Relaxed structures from a DFT study of one He atom in organosilicate glass (SiCOH) with one methyl group to three Si (modelled as Si30C10O55H30)

They can include metastable forms, forms that only their symmetry keeps from distorting, and reference structures, such as a clean host or a free molecule. Many lattices were held, and may come from another functional. Learned potentials proposed many of the starting structures, and made any amorphous part.

A cell of the film with one added He (10 C, 30 H, 1 He, 55 O and 30 Si atoms), relaxed in r2SCAN+rVV10:
126
Lattice="11.9381 -0.1924 -0.2767 -0.1928 12.2302 -0.2485 -0.2786 -0.251 11.684" pbc="T T T"
Si 3.566 7.649 -0.204
C 9.131 9.705 -0.219
O 3.018 9.17 -0.09
O 5.806 3.082 -0.011
O 1.294 11.116 -0.013
O 3.354 4.125 0.056
O 0.769 4.557 0.144
H 0.155 1.556 0.242
O 2.407 6.594 0.171
Si 7.431 10.209 0.242
Si 4.246 2.797 0.32
Si 2.204 5.069 0.712
O 10.309 5.081 0.679
H 9.764 9.717 0.67
O 7.715 4.678 0.841
O 4.821 7.395 0.763
O 7.423 11.635 1.049
C 0.605 1.412 1.228
O 6.798 9.1 1.249
H 1.494 2.046 1.284
Si 0.866 11.9 1.334
H 11.721 7.698 1.579
H 11.84 1.581 1.706
H 9.448 2.189 1.673
Si 9.108 4.632 1.677
O 11.566 10.87 1.713
O 4.153 2.484 1.931
Si 5.776 8.028 1.88
H 1.424 8.437 2.249
C 9.446 2.988 2.423
O 6.488 1.441 2.539
O 2.063 11.879 2.464
Si 6.862 -0.119 2.636
C 2.244 5.015 2.551
O 6.603 6.833 2.552
C 0.403 8.343 2.638
O 5.283 11.287 2.615
H 10.421 2.992 2.923
H 2.078 3.998 2.92
H 3.216 5.354 2.929
O 8.971 5.741 2.869
Si 11.672 9.77 2.912
H 1.472 5.665 2.974
O 4.848 8.719 3.015
Si 5.254 2.327 3.095
H 8.687 2.733 3.17
O 5.878 3.755 3.54
H 0.439 7.659 3.494
O 10.159 9.611 3.458
Si 7.767 6.525 3.615
Si 4.848 10.168 3.714
O 7.609 11.869 3.691
Si 2.092 11.425 4.028
O 8.326 7.887 4.252
O 3.38 10.477 4.281
O 0.721 10.618 4.334
O 4.603 1.661 4.42
Si 9.394 8.992 4.727
O 7.125 5.658 4.822
O 5.959 10.206 4.906
Si 6.264 4.314 5.01
Si 7.312 11.099 5.085
H 10.207 5.243 5.154
O 2.422 0.478 5.269
O 8.577 10.18 5.458
Si 3.731 1.304 5.737
O 10.478 8.358 5.723
O 7.196 3.2 5.78
O 4.882 4.619 5.812
C 10.15 5.536 6.207
O 0.714 7.11 6.447
O 7.261 -0.081 6.532
O 3.295 2.647 6.528
H 9.094 5.637 6.479
Si 11.054 7.095 6.546
O 4.629 0.379 6.718
H 10.568 4.718 6.806
O 2.406 5.091 6.834
Si 3.734 4.164 6.875
H 7.421 9.033 7.277
Si 7.398 3.063 7.392
Si 1.88 6.519 7.406
Si 6.046 0.39 7.5
O 3.172 7.506 7.457
O 6.374 1.917 7.936
O 8.876 2.735 7.968
O 6.997 4.524 7.954
O 10.946 7.493 8.127
H 8.493 10.048 8.25
O 5.605 6.683 8.275
C 7.631 9.379 8.293
H 2.195 9.678 8.327
O 4.393 4.317 8.36
O 5.791 11.641 8.527
Si 4.351 7.678 8.558
O 4.838 9.202 8.569
Si 5.747 5.144 8.759
H 1.192 11.047 8.803
He 1.109 2.839 8.937
O 1.217 6.412 8.899
H 7.917 8.494 8.87
Si 6.112 10.115 9.02
C 2.029 10.412 9.119
H 2.919 11.041 9.182
H 10.432 0.432 9.427
H 8.684 0.16 9.537
Si 9.154 2.536 9.586
Si -0.025 7.213 9.618
C 9.513 0.766 9.919
H 3.674 1.351 9.922
O 3.766 7.173 9.965
O 10.362 3.509 10.06
O 6.075 5.01 10.333
O 11.099 6.033 10.313
O 7.8 2.972 10.375
O 0.427 8.514 10.459
O 6.17 10.132 10.641
Si 1.557 9.667 10.733
H 9.311 10.12 10.729
H 9.598 0.57 10.993
H 2.364 0.921 11.028
C 3.433 1.131 10.969
Si 10.977 4.615 11.072
H 8.86 8.438 11.055
Si 6.714 3.811 11.23
H 3.984 0.228 11.255

A cell of the film with one added He (10 C, 30 H, 1 He, 55 O and 30 Si atoms), relaxed in r2SCAN+rVV10:
126
Lattice="11.9381 -0.1924 -0.2767 -0.1928 12.2302 -0.2485 -0.2786 -0.251 11.684" pbc="T T T"
Si 3.566 7.652 -0.198
C 9.135 9.709 -0.22
O 3.018 9.173 -0.086
O 5.818 3.084 0.013
O 1.297 11.124 -0.01
O 3.372 4.134 0.074
O 0.784 4.55 0.119
O 2.41 6.597 0.183
Si 7.434 10.207 0.243
H 0.087 1.548 0.299
Si 4.256 2.8 0.331
Si 2.207 5.068 0.714
O 10.335 5.074 0.694
H 9.772 9.732 0.667
O 7.739 4.684 0.832
O 4.825 7.398 0.764
O 7.422 11.633 1.05
H 1.497 2.037 1.243
C 0.602 1.409 1.253
O 6.806 9.096 1.251
Si 0.868 11.897 1.344
H 11.712 7.683 1.594
H 9.474 2.186 1.679
Si 9.123 4.63 1.682
O 11.57 10.86 1.718
O 4.152 2.469 1.939
Si 5.784 8.025 1.881
H -0.046 1.783 2.052
H 1.418 8.426 2.247
C 9.451 2.984 2.429
O 6.612 6.826 2.546
O 2.067 11.87 2.471
Si 6.864 -0.126 2.641
O 6.491 1.434 2.551
C 2.213 5.005 2.553
C 0.401 8.332 2.646
O 5.285 11.279 2.62
H 10.415 2.993 2.949
H 2.069 3.98 2.91
O 8.978 5.736 2.875
Si 11.673 9.762 2.919
H 3.166 5.369 2.953
H 1.413 5.627 2.965
O 4.859 8.711 3.022
Si 5.253 2.318 3.103
H 8.678 2.725 3.16
O 5.872 3.749 3.543
H 0.446 7.653 3.505
O 10.159 9.605 3.462
Si 7.77 6.518 3.615
Si 4.852 10.161 3.72
O 7.614 11.857 3.693
Si 2.094 11.414 4.035
O 8.325 7.881 4.256
O 3.382 10.465 4.285
O 0.724 10.607 4.34
O 4.603 1.652 4.427
Si 9.393 8.986 4.731
O 7.121 5.653 4.821
O 5.96 10.202 4.914
Si 6.259 4.31 5.012
Si 7.315 11.093 5.089
H 10.204 5.235 5.167
O 2.424 0.467 5.276
He 10.491 0.791 5.31
O 8.577 10.172 5.465
Si 3.73 1.297 5.744
O 10.478 8.351 5.726
O 7.191 3.196 5.782
O 4.877 4.615 5.816
C 10.145 5.531 6.219
O 7.264 -0.083 6.534
O 3.292 2.64 6.534
H 9.089 5.635 6.488
O 0.711 7.102 6.454
Si 11.052 7.089 6.553
O 4.631 0.373 6.725
H 10.56 4.714 6.821
O 2.402 5.084 6.844
Si 3.731 4.158 6.881
H 7.422 9.023 7.28
Si 7.398 3.061 7.393
Si 1.878 6.514 7.413
Si 6.049 0.386 7.504
O 3.171 7.5 7.46
O 6.377 1.913 7.94
O 8.878 2.737 7.967
O 6.994 4.521 7.955
O 10.946 7.494 8.133
H 8.495 10.039 8.249
O 5.602 6.678 8.281
C 7.631 9.371 8.294
H 2.198 9.678 8.332
O 4.393 4.309 8.365
O 5.796 11.636 8.53
Si 4.349 7.674 8.561
O 4.838 9.198 8.57
Si 5.746 5.139 8.764
H 1.189 11.045 8.803
O 1.216 6.413 8.907
H 7.917 8.487 8.874
Si 6.113 10.109 9.021
C 2.029 10.414 9.122
H 2.916 11.048 9.182
H 8.72 0.154 9.494
H 10.466 0.451 9.456
Si 9.155 2.537 9.585
Si -0.025 7.217 9.626
C 9.524 0.768 9.915
H 3.66 1.39 9.918
O 3.762 7.174 9.97
O 10.358 3.515 10.062
O 6.073 5.003 10.337
O 11.098 6.039 10.323
O 7.797 2.964 10.372
O 0.427 8.519 10.464
O 6.172 10.126 10.643
Si 1.559 9.671 10.738
H 9.31 10.121 10.721
H 9.569 0.562 10.989
H 2.381 0.912 11.043
C 3.445 1.145 10.965
Si 10.985 4.615 11.073
H 8.869 8.439 11.062
H 4.017 0.246 11.222
Si 6.722 3.809 11.235

A cell of the film with one added He (10 C, 30 H, 1 He, 55 O and 30 Si atoms), relaxed in r2SCAN+rVV10:
126
Lattice="11.9381 -0.1924 -0.2767 -0.1928 12.2302 -0.2485 -0.2786 -0.251 11.684" pbc="T T T"
Si 3.563 7.642 -0.192
C 9.143 9.709 -0.243
O 3.016 9.164 -0.081
O 5.805 3.073 0.022
O 1.282 11.109 -0.017
O 3.355 4.116 0.088
O 0.771 4.554 0.135
O 2.416 6.588 0.22
Si 7.446 10.201 0.238
H -0.008 1.517 0.332
Si 4.245 2.784 0.343
H 9.791 9.733 0.636
Si 2.197 5.056 0.734
O 10.315 5.079 0.692
O 4.847 7.4 0.741
O 7.721 4.678 0.842
O 7.436 11.627 1.047
C 0.579 1.394 1.246
H 1.47 2.019 1.154
O 6.833 9.085 1.252
Si 0.855 11.885 1.335
H 11.676 7.686 1.575
H 9.479 2.181 1.666
Si 9.111 4.623 1.683
O 11.561 10.847 1.713
Si 5.797 8.02 1.869
O 4.148 2.454 1.951
H -0.006 1.784 2.084
H 1.389 8.389 2.251
C 9.449 2.975 2.421
O 6.497 1.43 2.545
O 6.607 6.817 2.548
O 2.059 11.863 2.457
Si 6.872 -0.13 2.635
C 2.203 4.97 2.572
C 0.366 8.313 2.638
O 5.291 11.277 2.606
H 10.412 2.988 2.943
H 2.026 3.945 2.915
O 8.97 5.722 2.884
Si 11.662 9.751 2.915
H 3.171 5.294 2.973
H 1.428 5.614 2.997
O 4.862 8.712 2.998
Si 5.258 2.305 3.107
H 8.676 2.708 3.148
O 5.873 3.739 3.549
H 0.386 7.624 3.489
O 10.149 9.608 3.467
Si 7.763 6.51 3.62
Si 4.853 10.157 3.701
O 7.614 11.853 3.693
Si 2.091 11.405 4.019
O 8.32 7.874 4.256
O 3.382 10.458 4.265
O 0.725 10.591 4.329
O 4.618 1.633 4.434
He 2.9 7.377 4.576
Si 9.385 8.981 4.733
O 7.111 5.649 4.827
O 5.954 10.194 4.902
Si 6.255 4.302 5.018
Si 7.307 11.087 5.087
H 10.173 5.227 5.184
O 2.423 0.456 5.261
O 8.567 10.165 5.469
Si 3.727 1.283 5.741
O 10.473 8.347 5.725
O 7.188 3.191 5.79
O 4.871 4.604 5.818
C 10.119 5.531 6.234
O 7.25 -0.093 6.532
O 3.283 2.629 6.524
H 9.065 5.644 6.505
O 0.695 7.084 6.452
Si 11.039 7.084 6.556
O 4.616 0.36 6.733
H 10.53 4.716 6.84
O 2.394 5.072 6.838
Si 3.722 4.145 6.878
H 7.391 9.002 7.274
Si 7.388 3.051 7.402
Si 1.863 6.499 7.411
Si 6.038 0.373 7.506
O 3.152 7.49 7.463
O 6.368 1.899 7.944
O 8.867 2.73 7.978
O 6.98 4.51 7.965
O 10.942 7.497 8.134
H 8.476 10.007 8.242
O 5.581 6.664 8.288
C 7.608 9.345 8.289
H 2.185 9.662 8.33
O 4.378 4.292 8.365
O 5.786 11.618 8.53
Si 4.327 7.659 8.569
O 4.818 9.183 8.589
Si 5.728 5.124 8.77
H 1.173 11.025 8.806
O 1.2 6.389 8.903
H 7.891 8.457 8.865
Si 6.1 10.092 9.025
C 2.017 10.397 9.12
H 2.901 11.034 9.178
H 8.697 0.144 9.48
H 10.445 0.431 9.481
Si 9.142 2.524 9.596
Si -0.035 7.202 9.624
C 9.495 0.751 9.922
H 3.66 1.378 9.929
O 3.728 7.151 9.969
O 10.352 3.49 10.079
O 6.053 4.991 10.344
O 11.08 6.021 10.311
O 7.787 2.961 10.383
O 0.43 8.493 10.471
O 6.171 10.116 10.647
Si 1.553 9.654 10.738
H 9.308 10.121 10.693
H 9.515 0.538 10.995
H 2.376 0.893 11.043
C 3.439 1.129 10.974
H 8.874 8.439 11.039
Si 10.972 4.606 11.078
H 4.012 0.231 11.23
Si 6.707 3.801 11.244

A cell of the film with one added He (10 C, 30 H, 1 He, 55 O and 30 Si atoms), relaxed in r2SCAN+rVV10:
126
Lattice="11.9381 -0.1924 -0.2767 -0.1928 12.2302 -0.2485 -0.2786 -0.251 11.684" pbc="T T T"
Si 3.576 7.678 -0.206
C 9.151 9.73 -0.235
O 3.025 9.198 -0.086
O 5.824 3.115 0.023
O 1.295 11.143 -0.026
O 3.368 4.146 0.082
O 0.785 4.586 0.142
O 2.428 6.619 0.189
Si 7.452 10.226 0.237
H 0.033 1.566 0.328
Si 4.264 2.82 0.342
H 9.794 9.761 0.647
Si 2.216 5.094 0.727
O 10.332 5.13 0.681
O 4.851 7.43 0.738
O 7.738 4.73 0.829
O 7.44 11.654 1.04
C 0.604 1.43 1.25
H 1.498 2.054 1.184
O 6.832 9.118 1.255
Si 0.874 11.917 1.33
H 9.497 2.233 1.637
H 11.714 7.704 1.602
Si 9.127 4.671 1.671
O 11.577 10.88 1.706
Si 5.797 8.05 1.87
O 4.165 2.494 1.951
H 0.005 1.808 2.084
H 1.422 8.447 2.247
C 9.465 3.019 2.399
O 6.509 1.457 2.538
O 6.609 6.847 2.548
O 2.077 11.89 2.453
Si 6.88 -0.104 2.63
C 2.234 5.033 2.566
C 0.406 8.356 2.649
O 5.299 11.305 2.607
H 10.427 3.027 2.922
H 2.1 4.007 2.923
O 8.984 5.768 2.873
Si 11.679 9.789 2.914
H 3.187 5.404 2.961
H 1.433 5.649 2.985
O 4.858 8.739 2.999
Si 5.278 2.339 3.104
H 8.692 2.744 3.122
O 5.903 3.768 3.543
H 0.453 7.68 3.511
O 10.164 9.637 3.455
Si 7.774 6.547 3.612
Si 4.861 10.186 3.703
O 7.625 11.88 3.685
Si 2.105 11.442 4.019
O 8.324 7.915 4.246
O 3.393 10.494 4.272
O 0.733 10.64 4.33
O 4.637 1.67 4.433
Si 9.398 9.014 4.722
O 7.136 5.68 4.823
O 5.969 10.22 4.897
Si 6.282 4.332 5.012
Si 7.321 11.116 5.081
H 10.224 5.244 5.158
O 2.44 0.497 5.257
He 0.4 2.941 5.312
O 8.586 10.199 5.461
Si 3.746 1.318 5.739
O 10.485 8.371 5.708
O 7.215 3.223 5.786
O 4.896 4.633 5.808
C 10.162 5.55 6.208
O 0.723 7.127 6.428
O 7.264 -0.062 6.525
O 3.303 2.664 6.521
H 9.105 5.656 6.473
Si 11.065 7.112 6.534
O 4.633 0.395 6.732
H 10.576 4.738 6.818
O 2.417 5.111 6.815
Si 3.743 4.182 6.867
H 7.425 9.04 7.273
Si 7.409 3.084 7.398
Si 1.89 6.539 7.387
O 3.18 7.529 7.441
Si 6.056 0.407 7.503
O 6.388 1.933 7.938
O 8.887 2.764 7.978
O 6.999 4.544 7.957
O 10.963 7.518 8.114
H 8.504 10.049 8.244
O 5.603 6.701 8.277
C 7.638 9.384 8.288
H 2.214 9.705 8.324
O 4.394 4.333 8.354
O 5.812 11.656 8.53
Si 4.35 7.7 8.551
O 4.845 9.222 8.564
Si 5.746 5.162 8.759
H 1.204 11.069 8.798
O 1.228 6.429 8.88
H 7.921 8.498 8.866
Si 6.124 10.127 9.018
C 2.043 10.438 9.116
H 2.929 11.072 9.181
H 8.703 0.181 9.493
H 10.453 0.461 9.479
Si 9.159 2.559 9.596
Si -0.01 7.233 9.604
C 9.508 0.786 9.926
H 3.682 1.405 9.932
O 3.75 7.202 9.955
O 10.371 3.522 10.079
O 6.066 5.028 10.333
O 11.112 6.051 10.295
O 7.802 2.998 10.379
O 0.447 8.531 10.448
O 6.182 10.137 10.64
Si 1.569 9.691 10.728
H 9.317 10.14 10.699
H 9.536 0.576 11
C 3.466 1.158 10.979
H 2.405 0.914 11.053
Si 10.992 4.643 11.072
H 8.886 8.458 11.053
H 4.047 0.265 11.237
Si 6.722 3.842 11.237

A cell of the film with one added He (10 C, 30 H, 1 He, 55 O and 30 Si atoms), relaxed in r2SCAN+rVV10:
126
Lattice="12.0068 0.1741 -0.2064 0.1736 11.9403 -0.0098 -0.2065 -0.0116 12.2432" pbc="T T T"
H 2.793 0.5 0.045
O 8.927 1.97 -0.015
C 11.222 0.293 0.102
H 2.768 9.422 0.067
O 6.754 3.462 0.235
O 8.794 8.674 0.165
O 8.712 11.302 0.237
H 11.87 1.143 0.336
Si 8.348 3.415 0.426
O 6.497 9.978 0.361
Si 3.102 4.954 0.497
Si 9.502 0.602 0.648
H 11.808 11.34 0.572
Si 8.047 9.951 0.819
Si 5.044 9.531 0.92
O 3.525 6.268 1.329
O 2.467 3.886 1.537
O 5.298 8.13 1.711
O 8.704 3.715 1.96
O 4.574 10.618 2.046
O 9.414 0.75 2.271
H 1.644 0.931 2.292
O 4.378 2.265 2.304
Si 4.521 6.911 2.413
O 8.217 9.855 2.429
O 6.815 1.233 2.738
Si 2.947 2.942 2.76
O 5.626 5.833 2.899
H 11.588 8.996 2.973
C 1.677 1.662 3.107
H 0.677 2.092 3.215
Si 8.301 1.024 3.404
Si 5.384 1.612 3.392
H 11.297 4.142 3.368
H 0.52 10.283 3.548
Si 8.876 3.85 3.564
H 10.475 5.677 3.64
Si 4.793 10.718 3.647
O 3.665 7.434 3.679
C 11.77 9.766 3.73
C 10.493 4.622 3.937
H 10.844 10.332 3.871
O 4.639 0.332 4.044
H 1.917 1.127 4.032
Si 7.814 10.181 3.96
O 3.283 3.819 4.116
O 6.205 10.06 4.103
O 8.722 2.35 4.211
O 7.652 4.703 4.163
Si 6.394 5.667 4.319
O 3.589 9.977 4.421
O 8.361 11.662 4.354
O 5.569 2.638 4.629
O 6.945 7.087 4.813
H 11.087 2.111 4.894
Si 3.367 8.438 4.907
H 10.747 4.58 4.998
O 8.482 9.159 5.015
H 11.81 0.503 5.052
Si 4.491 3.71 5.211
O 5.307 5.095 5.389
O 1.847 8.268 5.378
Si 0.34 8.85 5.514
C 11.227 1.269 5.571
O 11.437 7.746 5.74
H 10.244 0.848 5.798
Si 7.823 7.935 5.858
O 4.361 8.124 6.126
O 9.016 7.082 6.528
O 3.929 3.259 6.649
O 0.311 9.988 6.689
O 1.554 2.204 6.946
He 2.141 5.741 6.949
Si 10.586 7.05 6.915
O 6.833 8.454 7.014
O 3.68 0.638 7.08
O 11.021 5.497 7.121
Si 0.087 1.591 7.304
Si 3.092 2.121 7.423
Si 5.259 8.64 7.374
O 5.054 10.248 7.587
O 11.297 2.939 7.912
O 2.507 10.515 8.06
Si 0.894 10.623 8.056
Si 3.934 11.291 8.062
O 0.281 0.241 8.234
O 10.828 7.877 8.287
Si 11.169 4.475 8.382
H 4.823 6.591 8.582
H 8.248 9.305 8.69
C 4.76 7.654 8.837
O 3.203 2.336 9.026
H 5.276 4.336 9.027
H 3.717 7.871 9.092
O 9.857 4.663 9.331
O 0.342 9.755 9.307
H 6.891 3.727 9.407
O 0.469 4.75 9.457
Si 11.646 8.541 9.523
O 4.258 11.856 9.552
H 5.38 7.829 9.72
C 8.024 9.504 9.739
C 6.046 4.303 9.804
H 6.945 9.401 9.88
H 6.398 5.322 9.991
H 8.275 10.548 9.953
O 0.748 7.291 10.238
Si 3.643 1.336 10.259
O 8.838 6.835 10.516
Si 9.645 5.451 10.742
Si 0.549 5.752 10.739
O 10.588 8.829 10.705
Si 9.006 8.426 10.849
H 1.434 0.516 10.936
O 4.913 1.99 11.017
H 3.638 10.153 11.11
Si 5.401 3.513 11.334
O 11.135 5.791 11.321
H 11.22 12.061 11.252
C 2.249 1.064 11.419
H 3.641 8.398 11.354
O 1.763 5.353 11.683
H 1.849 2.017 11.781
O 8.835 4.533 11.759
O 4.145 4.345 11.94
C 3.56 9.362 11.861

A cell of the film with one added He (10 C, 30 H, 1 He, 55 O and 30 Si atoms), relaxed in r2SCAN+rVV10:
126
Lattice="12.0068 0.1741 -0.2064 0.1736 11.9403 -0.0098 -0.2065 -0.0116 12.2432" pbc="T T T"
H 2.795 0.506 0.039
O 8.939 1.97 -0.019
C 11.208 0.256 0.093
H 2.754 9.408 0.092
O 6.76 3.457 0.222
O 8.804 8.685 0.16
O 8.684 11.31 0.239
H 11.879 1.084 0.341
O 6.488 9.956 0.348
Si 8.354 3.414 0.422
Si 3.107 4.955 0.49
H 11.769 11.283 0.547
Si 9.496 0.595 0.645
Si 8.036 9.949 0.813
Si 5.036 9.52 0.921
O 3.516 6.265 1.333
O 2.473 3.877 1.52
O 5.291 8.124 1.718
O 8.704 3.707 1.96
O 4.578 10.614 2.045
He 8.509 6.761 2.172
O 9.415 0.744 2.27
H 1.647 0.93 2.281
O 4.384 2.26 2.3
Si 4.512 6.906 2.418
O 8.203 9.849 2.424
O 6.814 1.226 2.744
Si 2.951 2.939 2.749
O 5.62 5.829 2.902
H 11.593 8.989 2.963
C 1.681 1.659 3.097
H 0.681 2.089 3.21
Si 8.303 1.016 3.405
Si 5.382 1.606 3.395
H 11.29 4.145 3.36
H 0.515 10.282 3.539
Si 8.873 3.842 3.564
Si 4.79 10.712 3.647
H 10.471 5.675 3.661
O 3.653 7.427 3.684
C 11.766 9.762 3.72
C 10.49 4.615 3.94
H 10.836 10.323 3.853
O 4.634 0.326 4.042
H 1.924 1.121 4.02
Si 7.809 10.173 3.957
O 3.283 3.822 4.102
O 6.2 10.056 4.11
O 8.723 2.343 4.213
O 7.644 4.692 4.161
Si 6.391 5.66 4.321
O 3.582 9.972 4.416
O 8.362 11.652 4.352
O 5.558 2.631 4.636
O 6.942 7.076 4.822
H 11.083 2.109 4.882
Si 3.357 8.435 4.91
H 11.805 0.5 5.044
H 10.749 4.557 5
O 8.482 9.147 5.005
Si 4.482 3.71 5.206
O 5.304 5.09 5.389
O 1.837 8.27 5.385
Si 0.329 8.854 5.509
C 11.221 1.268 5.56
O 11.417 7.755 5.735
H 10.237 0.848 5.785
Si 7.818 7.934 5.859
O 4.352 8.124 6.129
O 9.006 7.083 6.543
O 3.909 3.272 6.643
O 0.295 9.995 6.681
O 1.54 2.205 6.937
Si 10.579 7.056 6.916
O 6.828 8.469 7.007
O 3.673 0.651 7.069
O 11.021 5.504 7.118
Si 0.074 1.592 7.296
Si 3.078 2.13 7.416
Si 5.254 8.652 7.37
O 5.046 10.26 7.571
O 11.284 2.942 7.9
O 2.499 10.526 8.041
Si 0.886 10.628 8.046
Si 3.926 11.302 8.048
O 0.266 0.245 8.229
O 10.828 7.883 8.286
Si 11.167 4.478 8.376
H 4.848 6.61 8.6
H 8.273 9.306 8.681
C 4.769 7.674 8.843
O 3.187 2.344 9.019
H 5.28 4.353 9.021
H 3.722 7.878 9.097
O 9.86 4.667 9.331
O 0.346 9.756 9.3
H 6.898 3.748 9.394
O 0.471 4.748 9.448
Si 11.653 8.542 9.52
O 4.251 11.865 9.539
H 5.388 7.871 9.723
C 8.05 9.513 9.728
C 6.053 4.319 9.796
H 6.969 9.434 9.867
H 8.323 10.553 9.938
H 6.401 5.338 9.989
Si 3.637 1.345 10.248
O 0.755 7.289 10.227
O 8.846 6.839 10.52
Si 9.652 5.455 10.743
Si 0.556 5.751 10.73
O 10.604 8.827 10.71
Si 9.019 8.431 10.847
H 1.434 0.517 10.932
O 4.909 2.004 10.996
H 3.606 10.145 11.123
H 11.202 12.041 11.241
Si 5.407 3.521 11.322
O 11.145 5.791 11.317
C 2.248 1.069 11.413
H 3.616 8.389 11.362
O 1.771 5.354 11.672
H 1.845 2.021 11.776
O 8.844 4.536 11.762
O 4.157 4.359 11.934
C 3.54 9.352 11.873

A cell of the film with one added He (10 C, 30 H, 1 He, 55 O and 30 Si atoms), relaxed in r2SCAN+rVV10:
126
Lattice="12.0068 0.1741 -0.2064 0.1736 11.9403 -0.0098 -0.2065 -0.0116 12.2432" pbc="T T T"
H 2.773 0.506 0.04
O 8.933 1.975 -0.025
C 11.212 0.275 0.091
H 2.753 9.473 0.062
O 6.755 3.458 0.242
O 8.786 8.683 0.154
O 8.692 11.311 0.227
H 11.872 1.111 0.337
Si 8.351 3.418 0.421
O 6.483 9.978 0.356
Si 3.096 4.953 0.504
Si 9.496 0.601 0.637
H 11.782 11.309 0.551
Si 8.035 9.957 0.809
Si 5.031 9.531 0.917
O 3.503 6.265 1.344
O 2.462 3.875 1.534
O 5.286 8.125 1.697
O 8.721 3.715 1.953
O 4.563 10.61 2.052
O 9.412 0.746 2.261
H 1.647 0.923 2.293
O 4.378 2.261 2.304
Si 4.513 6.912 2.413
O 8.211 9.859 2.418
O 6.815 1.235 2.737
Si 2.946 2.936 2.76
O 5.623 5.836 2.895
H 11.6 8.997 2.975
C 1.679 1.653 3.109
H 0.678 2.08 3.219
Si 8.303 1.023 3.398
Si 5.385 1.611 3.393
H 11.299 4.151 3.379
Si 8.879 3.849 3.559
H 10.47 5.683 3.648
H 0.535 10.281 3.55
O 3.671 7.442 3.686
C 11.782 9.766 3.732
Si 4.792 10.714 3.651
C 10.491 4.627 3.943
H 10.857 10.334 3.871
O 4.643 0.329 4.044
H 1.923 1.117 4.033
Si 7.815 10.179 3.952
O 3.282 3.817 4.113
O 7.646 4.698 4.146
O 6.206 10.056 4.1
O 8.727 2.349 4.203
Si 6.393 5.666 4.312
O 8.362 11.66 4.347
O 3.592 9.98 4.436
O 5.566 2.636 4.632
O 6.949 7.081 4.814
H 11.085 2.111 4.896
Si 3.372 8.44 4.919
H 10.739 4.585 5.006
O 8.487 9.153 5
H 11.817 0.506 5.053
Si 4.488 3.711 5.208
O 5.308 5.094 5.384
O 1.852 8.263 5.39
Si 0.345 8.85 5.518
C 11.229 1.269 5.572
O 11.437 7.748 5.741
H 10.248 0.842 5.796
Si 7.827 7.937 5.852
O 4.366 8.124 6.137
O 9.018 7.085 6.529
O 3.924 3.267 6.649
O 0.315 9.989 6.691
He 8.231 3.659 6.927
Si 10.588 7.052 6.916
O 1.552 2.203 6.951
O 6.841 8.468 7.005
O 3.683 0.646 7.08
O 11.022 5.498 7.121
Si 0.085 1.591 7.308
Si 3.092 2.127 7.425
Si 5.269 8.649 7.378
O 5.058 10.255 7.588
O 11.294 2.939 7.913
O 2.51 10.523 8.061
Si 0.897 10.625 8.059
Si 3.937 11.298 8.062
O 0.277 0.241 8.238
O 10.832 7.878 8.288
Si 11.167 4.476 8.382
H 4.891 6.602 8.608
H 8.262 9.311 8.677
C 4.788 7.664 8.848
O 3.206 2.343 9.027
H 5.28 4.332 9.033
H 3.735 7.848 9.088
O 9.855 4.667 9.329
O 0.348 9.754 9.309
H 6.889 3.714 9.421
O 0.467 4.749 9.458
Si 11.65 8.541 9.525
O 4.262 11.864 9.553
H 5.391 7.873 9.736
C 8.041 9.518 9.725
C 6.048 4.297 9.812
H 6.961 9.434 9.867
H 8.311 10.558 9.935
H 6.407 5.315 9.997
O 0.751 7.289 10.241
Si 3.638 1.341 10.26
O 8.838 6.842 10.509
Si 9.642 5.457 10.738
Si 0.547 5.75 10.741
O 10.593 8.83 10.707
Si 9.008 8.433 10.841
H 1.428 0.508 10.92
O 4.899 1.996 11.031
H 3.645 10.15 11.094
H 11.211 12.055 11.239
Si 5.399 3.516 11.345
O 11.131 5.793 11.32
C 2.235 1.064 11.408
H 3.596 8.4 11.368
O 1.76 5.347 11.684
H 1.825 2.016 11.76
O 8.826 4.54 11.752
C 3.543 9.376 11.859
O 4.15 4.358 11.952
